Relaxed surfaces of Pd3Pt3SiPb2 (P-62m)

Miller indices refer to the conventional cell with roughly a = 7.0 Å, c = 3.6 Å. A slab's termination, or an adsorbate's site, needn't be the most stable one. Unless it was free, the lattice is the bulk crystal's, which may come from another functional.

A (10-10) slab (6 Pb, 9 Pd, 9 Pt and 3 Si atoms), relaxed in r2SCAN:
27
Lattice="3.5819 0 0 0 7.0608 0 0 0 31.1671" pbc="T T F"
Pb 1.791 0.046 7.258
Pd 0 4.896 7.408
Pt 1.791 2.734 8.079
Pd 0 0.896 9.412
Si 0 3.537 9.486
Pt 1.791 5.247 9.496
Pt 1.791 2.682 10.936
Pb 1.791 0.004 11.495
Pd 0 4.814 11.756
Pd 0 1.269 13.329
Pb 1.791 3.5 13.555
Pt 1.791 6.194 14.12
Pt 1.791 1.636 15.584
Pd 0 4.435 15.584
Si 0 7.021 15.584
Pt 1.791 6.194 17.047
Pb 1.791 3.5 17.612
Pd 0 1.269 17.838
Pd 0 4.814 19.411
Pb 1.791 0.004 19.672
Pt 1.791 2.682 20.231
Si 0 3.537 21.681
Pt 1.791 5.247 21.671
Pd 0 0.896 21.755
Pt 1.791 2.734 23.088
Pd 0 4.896 23.759
Pb 1.791 0.046 23.909

A (11-21) slab (10 Pb, 15 Pd, 15 Pt and 5 Si atoms), relaxed in r2SCAN with the first 13 atoms held:
45
Lattice="7.9173 0 0 -1.528 7.7685 0 0 0 25.7998" pbc="T T F"
Pt 0.029 0.035 11.047
Si 4.861 5.911 10.982
Pb 4.051 1.717 12.239
Pb 0.903 4.306 12.239
Pd 6.847 2.254 12.567
Pd 0.891 7.153 12.567
Pd 3.698 4.497 12.839
Pt 6.418 5.521 12.835
Pt 4.179 7.363 12.835
Si 0.092 0.112 13.496
Pt 1.649 2.005 13.561
Pb 5.672 3.687 14.753
Pb 2.523 6.277 14.753
Pb 5.663 0.615 7.103
Pb -0.489 5.675 7.103
Pd 5.68 3.455 7.58
Pd 2.294 6.24 7.58
Pd 0.57 0.693 7.905
Pt 3.432 1.83 8.249
Pt 1.133 3.721 8.249
Si 3.45 4.194 8.242
Pt 4.994 6.072 8.526
Pb 7.153 2.322 9.674
Pb 0.898 7.467 9.674
Pd 5.224 0.281 10.063
Pd -0.732 5.18 10.063
Pt 4.756 3.565 10.284
Pt 2.58 5.354 10.284
Pd 1.944 2.363 10.585
Pd 4.203 1.191 15.059
Pd 0.358 4.354 15.059
Pd 5.287 6.428 15.337
Pt 7.176 1.469 15.365
Pt 0.057 7.325 15.365
Pt 3.052 3.711 15.504
Si 1.548 1.882 15.974
Pd 5.748 3.29 17.467
Pd 2.119 6.275 17.467
Pt 3.204 1.686 17.692
Pt 1.035 3.469 17.692
Pb 5.698 0.609 17.83
Pd 0.553 0.673 17.799
Pb -0.502 5.708 17.83
Si 3.333 4.053 17.885
Pt 4.776 5.807 18.07

A (11-20) slab (6 Pb, 9 Pd, 9 Pt and 3 Si atoms), relaxed in r2SCAN with the first 9 atoms held:
27
Lattice="3.5819 0 0 0 12.2296 0 0 0 23.9913" pbc="T T F"
Pt 1.791 6.115 10.74
Pd 0 3.856 11.11
Pd 0 8.374 11.11
Pd 0 0 11.492
Pb 1.791 2.038 12.414
Si 0 6.115 12.414
Pb 1.791 10.191 12.414
Pt 1.791 4.665 13.251
Pt 1.791 7.564 13.251
Pt 1.791 0 7.371
Pd 0 2.122 7.701
Pd 0 10.108 7.701
Pb 1.791 4.033 8.613
Pd 0 6.115 8.591
Pb 1.791 8.196 8.613
Si 0 0 8.957
Pt 1.791 1.508 9.799
Pt 1.791 10.722 9.799
Pt 1.791 0 14.165
Pd 0 2.405 14.576
Pd 0 9.825 14.576
Pd 0 6.115 14.984
Si 0 0 15.902
Pb 1.791 4.185 16.094
Pb 1.791 8.045 16.094
Pt 1.791 1.433 16.558
Pt 1.791 10.797 16.558

A (10-11) slab (8 Pb, 12 Pd, 12 Pt and 4 Si atoms), relaxed in r2SCAN with the first 14 atoms held:
36
Lattice="7.0608 0 0 3.5304 7.0867 0 0 0 26.379" pbc="T T F"
Pt 0.837 1.465 11.033
Pb 3.53 0.957 11.331
Pd 2.608 3.621 11.846
Si 7.061 3.621 11.846
Pb 3.53 6.285 12.361
Pt 7.898 5.777 12.659
Pd 5.757 1.672 12.988
Pt 5.387 4.526 13.391
Pd 2.226 0.294 13.795
Pt 7.898 3.275 14.124
Pb 3.53 2.767 14.422
Si 7.061 5.431 14.937
Pd 9.669 5.431 14.937
Pb 7.061 1.009 15.452
Pd 5.944 3.94 7.788
Pt 5.241 1.342 7.949
Pb 7.056 6.38 7.874
Pt 4.457 6.985 8.579
Pd 2.68 1.972 8.815
Si 7.27 2.122 8.758
Pb 3.499 4.522 8.864
Pt 7.954 4.216 9.665
Pd 9.163 6.78 10.102
Pt 5.341 2.825 10.361
Pd 5.739 5.621 10.706
Pt 4.36 0.466 15.705
Pd 5.716 3.482 16.055
Pt 5.36 6.278 16.497
Pd 2.106 2.044 16.863
Pt 8.017 4.746 17.071
Pb 3.555 4.471 17.905
Si 7.223 6.907 17.949
Pd 9.757 7.006 17.879
Pt 4.524 1.998 18.154
Pb 7.165 2.515 18.743
Pd 6.028 5.115 18.917
